Relaxed point defects in AgAu2O15Sc6Ga3 (Cmc21)

Each is one defect in a periodic cell, named by the atoms that it adds and removes. Nearby atoms may have rearranged, and its site needn't be the most stable one. Unless it was free, the lattice is the bulk crystal's, which may come from another functional.

Sc in place of one Au atom (Ag6Au11Ga18O90Sc37, charge +2), loosely relaxed in r2SCAN:
162
Lattice="-9.7895 0 0 -4.8947 -8.4784 0 0 0 23.925" pbc="T T T"
Sc -13.445 -6.386 0.005
Ag -9.717 -5.512 0.009
O -13.066 -5.698 1.803
O -11.382 -8.47 1.997
O -4.879 -8.381 2.033
O -6.439 -5.679 2.003
O -11.353 -2.832 2.005
O -8.184 -2.845 2.015
O -4.892 -2.761 2.044
O -3.294 -0.024 2.013
O -9.778 -5.594 2.069
Sc -3.258 -3.753 2.902
Sc -11.382 -6.575 3.016
Sc -8.163 -6.585 2.956
Sc -6.5 -3.745 2.979
Sc -8.158 -0.927 2.972
Sc -1.611 -0.931 2.99
Sc -9.773 -3.776 3.202
Sc -4.872 -0.955 3.199
Sc -4.907 -6.612 3.27
O -12.983 -7.553 3.999
O -6.598 -7.56 4.024
O -9.768 -7.474 4.006
O -11.516 -4.721 3.984
O -8.064 -4.748 4.006
O -4.847 -4.647 3.988
O -6.587 -1.898 4.004
O -3.183 -1.935 4.001
O -9.775 -1.808 4.005
O -4.892 -6.598 5.743
O -9.788 -3.776 5.728
O -4.885 -0.943 5.746
Ga -13.041 -7.533 5.992
Ga -9.787 -7.537 5.991
Ga -6.529 -7.537 5.999
O -11.413 -6.59 5.962
Ga -11.424 -4.71 5.977
Ga -8.146 -4.709 5.976
Ga -4.887 -4.708 5.976
O -6.511 -3.764 6.002
Ga -9.786 -1.885 5.977
Ga -6.523 -1.88 5.981
Ga -3.254 -1.886 5.979
O -8.156 -0.936 6.026
O -1.626 -0.941 6.019
O -8.16 -6.593 6.056
O -3.262 -3.766 6.063
O -9.802 -7.611 7.922
O -13.078 -7.483 7.92
O -6.46 -7.499 7.924
O -4.896 -4.795 7.914
O -11.352 -4.688 7.913
O -8.194 -4.657 7.911
O -9.782 -1.967 7.911
O -6.465 -1.845 7.915
O -3.302 -1.832 7.917
Sc -3.263 -3.759 8.848
Sc -11.396 -6.583 8.922
Sc -8.16 -6.582 8.859
Sc -6.501 -3.759 8.884
Sc -8.157 -0.934 8.869
Sc -1.607 -0.935 8.885
Sc -4.882 -6.603 9.062
Sc -9.775 -3.779 9.055
Sc -4.881 -0.955 9.058
O -11.454 -8.464 9.945
O -8.107 -8.447 9.935
O -9.767 -5.693 9.886
O -13.006 -5.616 9.942
O -6.56 -5.631 9.937
O -4.878 -2.874 9.874
O -8.107 -2.797 9.938
O -1.664 -2.809 9.932
O -9.774 -0.046 9.877
Au -11.407 -8.449 11.98
Au -8.155 -8.45 11.973
Ag -9.782 -5.74 11.979
Au -6.511 -5.622 11.974
Au -3.263 -5.621 11.978
Ag -4.896 -2.919 11.969
Au -8.156 -2.8 11.974
Au -1.619 -2.796 11.971
Ag -9.796 -0.094 11.972
O -11.362 -8.441 14.013
O -8.221 -8.441 14.01
O -6.471 -5.615 14.01
O -3.326 -5.612 14.012
O -11.367 -2.788 14.008
O -8.219 -2.789 14.01
O -9.798 -5.719 14.071
O -4.902 -2.891 14.065
O -9.8 -0.066 14.066
Sc -13.07 -7.538 14.9
Sc -6.524 -7.539 14.91
Sc -11.416 -4.713 14.92
Sc -8.176 -4.714 14.908
Sc -6.52 -1.888 14.91
Sc -3.282 -1.887 14.907
Sc -9.797 -7.516 15.203
Sc -4.9 -4.688 15.199
Sc -9.799 -1.865 15.195
O -4.896 -6.681 16.028
O -11.531 -6.551 16.031
O -8.062 -6.545 16.033
O -9.79 -3.85 16.022
O -6.63 -3.72 16.028
O -3.171 -3.711 16.031
O -4.896 -1.026 16.033
O -8.064 -0.889 16.022
O -1.742 -0.892 16.035
O -4.894 -4.697 17.747
O -9.794 -1.875 17.741
O -9.795 -7.519 17.753
Ga -4.895 -6.584 17.946
Ga -9.795 -3.761 17.95
Ga -8.155 -0.943 17.938
Ga -11.427 -6.584 17.959
Ga -8.156 -6.586 17.959
Ga -6.534 -3.765 17.953
Ga -3.257 -3.768 17.962
Ga -4.9 -0.932 17.957
Ga -1.64 -0.938 17.958
O -11.418 -4.707 18.122
O -8.167 -4.702 18.149
O -6.525 -1.884 18.144
O -13.055 -7.536 18.163
O -6.521 -7.529 18.159
O -3.274 -1.887 18.175
O -11.361 -6.61 19.941
O -8.239 -6.635 19.921
O -4.885 -6.458 19.918
O -6.446 -3.822 19.918
O -3.329 -3.847 19.942
O -9.812 -3.655 19.922
O -8.245 -0.998 19.904
O -1.548 -0.984 19.92
O -4.913 -0.807 19.918
Sc -13.072 -7.555 20.69
Sc -6.519 -7.531 20.755
Sc -11.4 -4.696 20.829
Sc -8.182 -4.701 20.772
Sc -6.518 -1.89 20.772
Sc -3.285 -1.876 20.76
Sc -9.791 -7.506 21.065
Sc -4.904 -4.673 21.051
Sc -9.793 -1.862 21.055
O -4.869 -8.373 21.879
O -6.57 -5.685 21.918
O -9.781 -5.568 21.874
O -8.102 -2.848 21.899
O -1.699 -2.842 21.907
O -4.9 -2.738 21.856
O -6.617 -0.005 21.91
O -3.209 -0.021 21.899
O -13.059 -5.712 22.131
Au -11.471 -8.437 23.917
Au -6.444 -5.688 23.92
Au -11.452 -2.885 23.919
Au -8.142 -2.847 23.92
Ag -4.912 -2.683 23.913
Ag -0.276 -0.263 23.918
Au -3.287 -0.015 23.918

Sc in place of one Au atom (Ag6Au11Ga18O90Sc37, charge +1, atomic moments summing to 0.7 μB), relaxed in r2SCAN:
162
Lattice="-9.7895 0 0 -4.8947 -8.4784 0 0 0 23.925" pbc="T T T"
Au -11.459 -8.434 0.007
Sc -12.948 -5.952 0.003
Ag -9.818 -5.503 0.013
Au -11.466 -2.914 0.002
Au -8.159 -2.857 0.002
O -11.367 -8.457 2.023
O -13.06 -5.69 1.986
O -6.439 -5.666 2.02
O -8.192 -2.863 2.026
O -11.356 -2.846 2.03
O -3.296 -0.041 2.019
O -4.901 -8.418 2.073
O -9.799 -5.596 2.1
O -4.89 -2.763 2.066
Sc -8.153 -6.584 2.921
Sc -3.257 -3.756 2.947
Sc -8.165 -0.932 2.934
Sc -6.502 -3.756 2.981
Sc -1.609 -0.935 2.984
Sc -11.383 -6.577 3.096
Sc -4.891 -6.611 3.24
Sc -9.773 -3.78 3.224
Sc -4.874 -0.956 3.216
O -12.987 -7.597 4.037
O -6.611 -7.555 4.033
O -9.737 -7.473 4.038
O -8.062 -4.766 4.032
O -11.511 -4.706 4.046
O -4.862 -4.634 4.03
O -6.607 -1.898 4.025
O -3.184 -1.937 4.034
O -9.762 -1.806 4.032
O -9.782 -3.775 5.749
O -4.892 -6.598 5.753
O -4.89 -0.948 5.756
Ga -13.046 -7.534 6
Ga -9.786 -7.543 6.002
Ga -6.528 -7.537 5.991
O -11.412 -6.592 5.977
Ga -11.418 -4.707 6.006
Ga -8.146 -4.71 5.988
Ga -4.891 -4.711 5.989
O -6.516 -3.764 6.048
Ga -9.788 -1.887 5.987
Ga -6.526 -1.883 5.986
Ga -3.255 -1.882 5.993
O -1.625 -0.94 6.045
O -8.16 -6.594 6.139
O -3.264 -3.764 6.142
O -8.158 -0.94 6.133
O -9.818 -7.627 7.933
O -13.081 -7.462 7.931
O -6.442 -7.508 7.93
O -4.906 -4.812 7.929
O -11.337 -4.699 7.934
O -8.203 -4.645 7.928
O -9.803 -1.987 7.927
O -6.443 -1.852 7.927
O -3.307 -1.817 7.932
Sc -8.16 -6.586 8.809
Sc -3.266 -3.762 8.81
Sc -8.159 -0.938 8.808
Sc -11.397 -6.589 8.935
Sc -6.502 -3.763 8.882
Sc -1.607 -0.937 8.891
Sc -4.884 -6.608 9.082
Sc -9.775 -3.782 9.084
Sc -4.883 -0.959 9.083
O -11.471 -8.474 9.943
O -8.104 -8.438 9.934
O -9.758 -5.708 9.889
O -13.005 -5.609 9.944
O -6.574 -5.639 9.933
O -4.871 -2.887 9.877
O -8.102 -2.786 9.934
O -1.679 -2.816 9.934
O -9.763 -0.06 9.876
Au -11.421 -8.457 11.972
Au -8.156 -8.447 11.965
Ag -9.783 -5.754 11.974
Au -6.523 -5.629 11.965
Au -3.264 -5.62 11.973
Ag -4.897 -2.931 11.965
Au -8.157 -2.797 11.966
Au -1.632 -2.801 11.967
Ag -9.791 -0.107 11.964
O -11.37 -8.448 14.003
O -8.226 -8.446 13.999
O -6.478 -5.622 13.999
O -3.33 -5.617 14.003
O -11.374 -2.796 14
O -8.224 -2.793 14
O -9.806 -5.723 14.061
O -4.91 -2.895 14.055
O -9.806 -0.07 14.053
Sc -13.076 -7.545 14.889
Sc -6.53 -7.546 14.906
Sc -11.422 -4.718 14.916
Sc -8.182 -4.719 14.899
Sc -6.527 -1.892 14.91
Sc -3.288 -1.892 14.898
Sc -9.802 -7.522 15.195
Sc -4.908 -4.694 15.187
Sc -9.804 -1.869 15.189
O -4.9 -6.684 16.006
O -11.536 -6.559 16.015
O -8.071 -6.549 16.012
O -9.795 -3.853 16.007
O -6.636 -3.728 16.008
O -3.18 -3.718 16.01
O -4.9 -1.028 16.011
O -8.075 -0.891 16.007
O -1.743 -0.901 16.014
O -9.796 -7.527 17.724
O -4.903 -4.7 17.72
O -9.798 -1.878 17.719
Ga -11.432 -6.593 17.947
Ga -8.16 -6.593 17.948
Ga -4.904 -6.589 17.93
Ga -9.796 -3.764 17.944
Ga -6.54 -3.766 17.942
Ga -3.265 -3.767 17.944
Ga -8.16 -0.947 17.937
Ga -4.904 -0.936 17.948
Ga -1.645 -0.943 17.948
O -13.065 -7.54 18.135
O -6.529 -7.537 18.106
O -11.423 -4.711 18.092
O -8.17 -4.71 18.111
O -6.529 -1.885 18.092
O -3.279 -1.884 18.125
O -11.357 -6.635 19.903
O -8.245 -6.644 19.902
O -4.913 -6.475 19.885
O -6.465 -3.808 19.898
O -3.345 -3.827 19.898
O -9.809 -3.658 19.9
O -8.241 -1.007 19.894
O -1.565 -0.996 19.9
O -4.923 -0.824 19.906
Sc -13.091 -7.548 20.705
Sc -6.528 -7.541 20.781
Sc -11.42 -4.708 20.785
Sc -8.187 -4.712 20.782
Sc -6.531 -1.891 20.797
Sc -3.292 -1.884 20.768
Sc -4.915 -4.689 21.023
Sc -9.799 -7.512 21.055
Sc -9.809 -1.869 21.059
O -4.898 -8.407 21.835
O -13.03 -5.684 21.95
O -6.585 -5.679 21.89
O -9.797 -5.58 21.853
O -8.116 -2.854 21.903
O -1.713 -2.86 21.898
O -4.905 -2.758 21.854
O -6.618 -0.001 21.914
O -3.22 -0.03 21.894
Ag -4.986 -8.407 23.916
Au -6.432 -5.67 23.913
Ag -4.884 -2.739 23.922
Au -3.26 -0.034 23.918

Ga in place of one O atom (Ag6Au12Ga19O89Sc36, charge +1), loosely relaxed in r2SCAN:
162
Lattice="-9.7895 0 0 -4.8947 -8.4784 0 0 0 23.925" pbc="T T T"
Ag -4.867 -8.357 0
Au -13.046 -5.677 0.004
Au -6.513 -5.665 0.004
Ag -9.757 -5.524 0.003
Au -11.41 -2.839 0.005
Au -8.148 -2.844 0.004
Au -6.523 -0.021 0.005
Au -3.252 -0.026 0.001
O -6.405 -5.653 2.042
O -3.279 -5.662 2.039
O -11.3 -2.835 2.042
O -8.169 -2.832 2.046
O -6.416 -0.013 2.044
O -3.279 -0.009 2.04
O -4.832 -8.369 2.094
O -9.736 -5.542 2.096
O -4.848 -2.72 2.095
Sc -11.361 -6.562 2.906
Sc -8.109 -6.556 2.913
Sc -6.462 -3.732 2.934
Sc -3.225 -3.734 2.907
Sc -8.116 -0.905 2.936
Sc -1.562 -0.901 2.905
Sc -4.837 -6.577 3.232
Sc -9.731 -3.751 3.232
Sc -4.85 -0.932 3.227
O -6.573 -7.557 4.041
O -9.74 -7.403 4.03
O -11.489 -4.739 4.045
O -7.989 -4.731 4.047
O -3.096 -1.907 4.033
O -9.737 -1.748 4.047
O -12.889 -7.546 4.064
O -4.831 -4.582 4.062
O -6.597 -1.915 4.067
O -9.731 -3.748 5.702
O -4.851 -0.924 5.692
O -4.841 -6.571 5.75
Ga -9.711 -7.527 5.932
Ga -11.368 -4.68 5.941
Ga -3.205 -1.824 5.931
Ga -13.005 -7.493 5.996
Ga -6.472 -7.499 5.969
Ga -8.091 -4.679 5.968
Ga -4.834 -4.7 5.994
Ga -9.728 -1.858 5.962
Ga -6.477 -1.854 5.997
O -8.098 -6.565 6.143
O -11.348 -6.581 6.2
O -6.442 -3.749 6.201
O -3.22 -3.718 6.198
O -8.107 -0.883 6.2
O -1.566 -0.897 6.166
O -9.675 -7.678 7.881
O -6.358 -7.419 7.944
O -11.263 -4.615 7.88
O -8.193 -4.617 7.904
O -9.724 -1.999 7.895
O -6.369 -1.788 7.94
O -3.316 -1.728 7.875
O -13.097 -7.369 8.001
O -4.779 -4.859 8
Sc -11.246 -6.606 8.572
Sc -3.207 -3.621 8.575
Sc -1.55 -0.893 8.744
Sc -8.094 -6.559 8.784
Sc -6.442 -3.737 8.8
Sc -8.107 -0.896 8.802
Sc -9.704 -3.739 9.075
Sc -4.906 -6.625 9.235
Sc -4.835 -0.926 9.163
O -9.716 -5.714 9.845
O -4.776 -2.896 9.842
O -9.76 -0.139 9.845
O -11.413 -8.352 9.887
O -8.019 -8.418 9.915
O -6.632 -5.559 9.919
O -8.022 -2.755 9.911
O -1.638 -2.718 9.876
Ga -12.133 -5.147 10.89
Au -8.136 -8.472 11.944
Au -11.421 -8.401 11.936
Ag -9.705 -5.791 11.949
Ag -4.881 -2.978 11.944
Au -8.122 -2.789 11.948
Au -1.673 -2.81 11.92
Au -4.132 -6.215 12.006
Au -6.741 -5.567 11.971
Ag -9.885 -0.367 11.956
O -1.647 -2.846 13.94
O -11.425 -8.462 13.971
O -8.253 -8.477 13.967
O -9.857 -5.727 14.021
O -6.574 -5.641 14
O -4.947 -2.921 14.033
O -8.261 -2.815 13.974
O -0.063 -0.107 14.052
O -3.374 -5.634 14.167
Sc -6.573 -7.569 14.931
Sc -13.115 -7.543 14.947
Sc -8.23 -4.73 14.94
Sc -6.564 -1.911 14.904
Sc -3.335 -1.916 14.907
Sc -11.492 -4.758 14.963
Sc -9.842 -7.547 15.176
Sc -4.921 -4.722 15.216
Sc -9.833 -1.886 15.204
O -4.986 -6.719 16.025
O -11.52 -6.606 16.027
O -8.131 -6.58 16.008
O -9.839 -3.857 16.005
O -6.677 -3.729 16.01
O -3.22 -3.694 16.031
O -4.939 -1.039 15.997
O -8.108 -0.934 16.009
O -1.78 -0.937 16.005
O -9.821 -7.552 17.744
O -4.928 -4.722 17.709
O -9.827 -1.89 17.717
Ga -6.569 -3.783 17.948
Ga -11.457 -6.617 17.972
Ga -8.195 -6.612 17.964
Ga -4.94 -6.61 17.965
Ga -9.828 -3.778 17.956
Ga -3.294 -3.782 17.97
Ga -8.187 -0.958 17.956
Ga -4.929 -0.951 17.954
Ga -1.675 -0.961 17.959
O -13.096 -7.551 18.074
O -6.568 -7.559 18.102
O -11.452 -4.731 18.057
O -8.202 -4.729 18.081
O -6.551 -1.898 18.1
O -3.307 -1.895 18.122
O -11.386 -6.65 19.907
O -8.26 -6.652 19.909
O -4.925 -6.498 19.901
O -6.486 -3.836 19.895
O -3.357 -3.842 19.904
O -9.827 -3.674 19.898
O -8.261 -1.002 19.9
O -1.585 -1.007 19.905
O -4.93 -0.84 19.907
Sc -13.1 -7.554 20.805
Sc -6.546 -7.555 20.797
Sc -11.438 -4.727 20.822
Sc -8.204 -4.726 20.798
Sc -6.543 -1.902 20.789
Sc -3.31 -1.9 20.785
Sc -9.821 -7.532 21.06
Sc -4.929 -4.705 21.058
Sc -9.821 -1.878 21.058
O -4.923 -8.423 21.847
O -4.922 -2.771 21.841
O -13.031 -5.692 21.908
O -6.611 -5.691 21.906
O -9.816 -5.596 21.852
O -8.13 -2.864 21.903
O -1.719 -2.862 21.908
O -6.615 -0.04 21.907
O -3.237 -0.041 21.902
Ag -4.875 -2.704 23.921

Ga in place of one O atom (Ag6Au12Ga19O89Sc36, charge +3), loosely relaxed in r2SCAN:
162
Lattice="-9.7895 0 0 -4.8947 -8.4784 0 0 0 23.925" pbc="T T T"
O -6.48 -5.663 2.032
O -3.337 -5.673 2.027
O -11.377 -2.857 2.032
O -8.23 -2.852 2.034
O -6.484 -0.031 2.037
O -3.342 -0.026 2.031
O -4.899 -8.403 2.083
O -9.806 -5.568 2.086
O -4.915 -2.748 2.094
Sc -11.427 -6.58 2.895
Sc -8.179 -6.574 2.894
Sc -3.291 -3.753 2.905
Sc -6.533 -3.75 2.926
Sc -8.18 -0.931 2.917
Sc -1.633 -0.927 2.888
Sc -4.906 -6.595 3.171
Sc -9.803 -3.774 3.183
Sc -4.916 -0.951 3.195
O -6.632 -7.569 4.029
O -9.806 -7.426 4.033
O -3.171 -1.922 4.039
O -9.804 -1.793 4.049
O -12.968 -7.562 4.055
O -11.544 -4.754 4.069
O -8.079 -4.739 4.062
O -4.904 -4.611 4.071
O -6.654 -1.933 4.076
O -4.916 -6.593 5.814
O -9.815 -3.771 5.839
O -4.919 -0.935 5.753
Ga -9.777 -7.538 5.921
Ga -6.547 -7.525 5.929
Ga -9.807 -1.868 5.947
Ga -3.274 -1.842 5.93
Ga -13.078 -7.527 5.956
Ga -11.456 -4.701 5.965
Ga -8.167 -4.707 5.968
Ga -4.911 -4.712 5.98
Ga -6.549 -1.874 5.992
O -11.42 -6.608 6.233
O -8.165 -6.588 6.17
O -3.296 -3.729 6.234
O -8.182 -0.913 6.216
O -1.641 -0.914 6.181
O -6.532 -3.772 6.256
O -9.742 -7.655 7.926
O -9.818 -1.965 7.925
O -3.38 -1.75 7.912
O -6.479 -7.461 7.955
O -13.179 -7.42 7.991
O -4.859 -4.859 8.01
O -11.42 -4.687 7.975
O -8.276 -4.697 7.966
O -6.45 -1.801 7.96
Sc -11.365 -6.69 8.553
Sc -3.326 -3.615 8.624
Sc -8.145 -6.606 8.802
Sc -6.524 -3.745 8.805
Sc -8.177 -0.924 8.825
Sc -1.64 -0.917 8.799
Sc -9.779 -3.709 8.98
Sc -4.999 -6.65 9.101
Sc -4.922 -0.942 9.175
O -11.49 -8.373 9.897
O -8.105 -8.43 9.947
O -6.638 -5.611 9.946
O -4.875 -2.897 9.866
O -8.119 -2.792 9.913
O -1.727 -2.818 9.9
O -9.836 -0.099 9.89
O -10.017 -5.634 9.999
Ga -11.436 -5.159 11.216
Au -3.802 -5.966 11.773
Au -11.451 -8.384 11.949
Au -1.656 -2.721 11.949
Au -6.505 -5.578 11.972
Au -8.145 -2.863 11.955
Ag -4.826 -2.906 11.96
Ag -9.792 -0.145 11.958
Au -3.268 -0.08 11.976
Ag -9.231 -5.902 12.09
O -1.631 -2.782 13.944
O -11.416 -8.414 13.961
O -3.333 -5.716 14.017
O -6.52 -5.601 13.97
O -8.209 -2.901 13.966
O -4.815 -2.871 14.021
O -3.321 -0.072 13.981
O -9.731 -0.05 14.001
O -9.715 -5.692 14.071
Sc -6.513 -7.57 14.843
Sc -6.511 -1.91 14.807
Sc -11.441 -4.752 14.853
Sc -13.067 -7.537 15.13
Sc -9.794 -7.549 15.143
Sc -4.865 -4.721 15.1
Sc -9.774 -1.886 15.107
Sc -8.169 -4.722 15.219
Sc -3.289 -1.909 15.172
O -8.051 -6.69 15.986
O -5.009 -6.653 15.986
O -11.413 -6.514 15.989
O -9.899 -3.801 15.983
O -3.157 -3.84 15.991
O -6.512 -3.672 15.979
O -8.059 -1.029 15.969
O -5.001 -0.994 15.983
O -1.619 -0.868 15.972
O -13.056 -7.548 17.732
O -8.164 -4.723 17.702
O -3.269 -1.891 17.725
O -9.787 -7.54 17.767
O -4.888 -4.714 17.774
O -9.786 -1.884 17.781
Ga -11.425 -6.608 17.949
Ga -4.893 -6.598 17.937
Ga -9.792 -3.767 17.944
Ga -6.524 -3.777 17.932
Ga -8.152 -0.951 17.929
Ga -1.632 -0.956 17.936
Ga -4.895 -0.944 17.946
Ga -8.153 -6.608 17.95
Ga -3.259 -3.776 17.952
O -6.52 -7.553 18.18
O -11.415 -4.723 18.171
O -6.519 -1.893 18.175
O -11.443 -6.714 19.871
O -8.239 -6.541 19.869
O -4.801 -6.543 19.866
O -6.556 -3.89 19.859
O -9.692 -3.722 19.865
O -3.339 -3.716 19.873
O -1.661 -1.066 19.866
O -8.234 -0.892 19.865
O -4.799 -0.889 19.872
Sc -6.518 -7.553 20.674
Sc -11.411 -4.726 20.685
Sc -6.52 -1.899 20.674
Sc -13.072 -7.552 20.987
Sc -9.796 -7.528 20.968
Sc -8.175 -4.722 20.996
Sc -4.903 -4.703 20.955
Sc -9.795 -1.875 20.952
Sc -3.282 -1.897 20.998
O -4.966 -8.457 21.821
O -9.859 -5.629 21.829
O -4.97 -2.806 21.825
O -8.104 -8.442 21.889
O -6.525 -5.724 21.885
O -13.003 -5.618 21.884
O -11.417 -2.898 21.888
O -8.107 -2.79 21.887
O -6.528 -0.073 21.889
Ag -4.947 -8.407 23.906
Au -6.505 -5.687 23.911
Au -3.268 -5.652 23.908
Ag -9.849 -5.574 23.911
Au -11.402 -2.868 23.913
Au -8.162 -2.823 23.913
Ag -4.967 -2.76 23.912
Au -6.512 -0.047 23.915
Au -3.266 0.001 23.913

Ga in place of one O atom (Ag6Au12Ga19O89Sc36, charge -1), loosely relaxed in r2SCAN:
162
Lattice="-9.7895 0 0 -4.8947 -8.4784 0 0 0 23.925" pbc="T T T"
O -6.437 -5.681 2.028
O -3.318 -5.669 2.01
O -11.333 -2.857 2.017
O -8.204 -2.838 2.031
O -6.453 -0.036 2.022
O -3.313 -0.016 2.023
O -4.855 -8.384 2.077
O -9.755 -5.553 2.074
O -4.869 -2.735 2.069
Sc -11.392 -6.578 2.861
Sc -8.139 -6.57 2.929
Sc -6.491 -3.748 2.911
Sc -3.257 -3.749 2.885
Sc -1.59 -0.915 2.875
Sc -8.146 -0.92 2.961
Sc -4.87 -6.593 3.24
Sc -9.755 -3.766 3.23
Sc -4.886 -0.946 3.223
O -6.601 -7.594 4.022
O -12.912 -7.532 4.012
O -9.791 -7.412 3.994
O -11.525 -4.763 4.008
O -8.014 -4.739 4.013
O -4.857 -4.593 4.031
O -6.606 -1.947 4.011
O -3.118 -1.923 4.002
O -9.795 -1.769 4.008
O -9.756 -3.766 5.628
O -4.898 -0.938 5.607
O -4.872 -6.594 5.677
Ga -9.746 -7.544 5.911
Ga -11.398 -4.705 5.894
Ga -9.74 -1.877 5.943
Ga -3.242 -1.836 5.895
Ga -13.042 -7.532 5.964
Ga -6.508 -7.517 5.973
O -8.139 -6.579 6.032
Ga -8.125 -4.697 5.966
Ga -4.882 -4.717 5.974
Ga -6.511 -1.873 5.978
O -8.123 -0.911 5.986
O -6.488 -3.756 6.12
O -11.394 -6.618 6.156
O -3.256 -3.735 6.153
O -1.586 -0.927 6.152
O -9.698 -7.696 7.838
O -11.284 -4.665 7.787
O -9.66 -2.003 7.837
O -3.429 -1.708 7.79
O -13.152 -7.477 7.933
O -6.429 -7.408 7.903
O -4.863 -4.882 7.928
O -8.22 -4.656 7.886
O -6.454 -1.811 7.912
Sc -11.316 -6.635 8.513
Sc -3.233 -3.627 8.5
Sc -1.596 -0.952 8.683
Sc -8.155 -6.576 8.836
Sc -6.494 -3.769 8.81
Sc -8.161 -0.941 8.912
Sc -9.828 -3.756 9.069
Sc -4.877 -0.952 9.133
Sc -4.913 -6.655 9.196
O -1.72 -2.737 9.59
O -9.837 -5.756 9.776
O -4.825 -2.919 9.81
O -9.847 -0.18 9.815
O -11.438 -8.392 9.881
O -8.075 -8.447 9.911
O -6.632 -5.585 9.924
O -8.098 -2.822 9.944
Ga -12.386 -5.222 10.73
Au -11.413 -8.378 11.94
Ag -9.679 -5.785 11.946
Ag -4.745 -3.003 11.935
Au -3.262 0.001 11.95
Au -4.101 -6.556 11.981
Au -6.672 -5.556 11.983
Au -8.168 -2.828 11.984
Ag -10.118 -0.623 11.965
Au -11.546 -3.602 12.238
O -8.229 -8.45 13.987
O -11.374 -8.429 13.99
O -6.522 -5.598 14.024
O -4.89 -2.888 14.045
O -8.239 -2.792 14.018
O -9.777 -5.738 14.105
O -9.816 -0.09 14.088
O -3.363 -5.625 14.197
O -1.553 -2.66 14.175
Sc -13.083 -7.516 14.936
Sc -6.531 -7.54 14.904
Sc -11.449 -4.702 14.896
Sc -6.524 -1.883 14.884
Sc -3.279 -1.878 14.946
Sc -8.195 -4.708 14.956
Sc -9.807 -7.505 15.215
Sc -4.877 -4.702 15.21
Sc -9.82 -1.849 15.284
O -6.64 -3.685 16.041
O -4.924 -1.027 16.037
O -8.028 -0.887 16.049
O -4.961 -6.709 16.062
O -11.504 -6.555 16.056
O -8.058 -6.558 16.052
O -9.794 -3.872 16.064
O -3.183 -3.689 16.066
O -1.778 -0.82 16.086
O -9.788 -7.525 17.748
O -4.903 -4.697 17.738
O -9.802 -1.857 17.709
Ga -11.426 -6.589 17.967
Ga -8.161 -6.587 17.972
Ga -4.908 -6.579 17.97
Ga -9.795 -3.752 17.97
Ga -6.536 -3.76 17.959
Ga -3.269 -3.759 17.973
Ga -8.154 -0.931 17.962
Ga -4.904 -0.927 17.962
Ga -1.651 -0.92 17.984
O -13.067 -7.524 18.153
O -6.533 -7.518 18.234
O -11.425 -4.704 18.176
O -8.165 -4.705 18.15
O -6.523 -1.878 18.192
O -3.282 -1.873 18.17
O -11.345 -6.65 19.916
O -8.269 -6.632 19.924
O -4.892 -6.449 19.92
O -6.453 -3.827 19.916
O -3.363 -3.815 19.917
O -9.792 -3.623 19.909
O -8.265 -0.99 19.907
O -1.553 -1.005 19.919
O -4.902 -0.798 19.919
Sc -6.526 -7.528 20.742
Sc -6.526 -1.88 20.745
Sc -13.08 -7.531 20.771
Sc -11.42 -4.706 20.755
Sc -8.184 -4.703 20.783
Sc -3.294 -1.878 20.773
Sc -9.804 -7.508 21.094
Sc -4.909 -4.682 21.09
Sc -9.802 -1.854 21.097
O -4.909 -8.386 21.842
O -9.807 -5.556 21.847
O -4.91 -2.733 21.841
O -12.992 -5.673 21.893
O -6.605 -5.681 21.9
O -1.711 -2.856 21.896
O -8.099 -2.843 21.901
O -6.611 -0.031 21.896
O -3.202 -0.02 21.896
Ag -4.873 -8.339 23.917
Au -13.05 -5.671 23.908
Au -6.53 -5.674 23.92
Ag -9.764 -5.506 23.918
Au -11.426 -2.848 23.913
Au -8.153 -2.837 23.923
Ag -4.883 -2.682 23.912
Au -6.541 -0.025 23.914
Au -3.252 -0.017 23.916
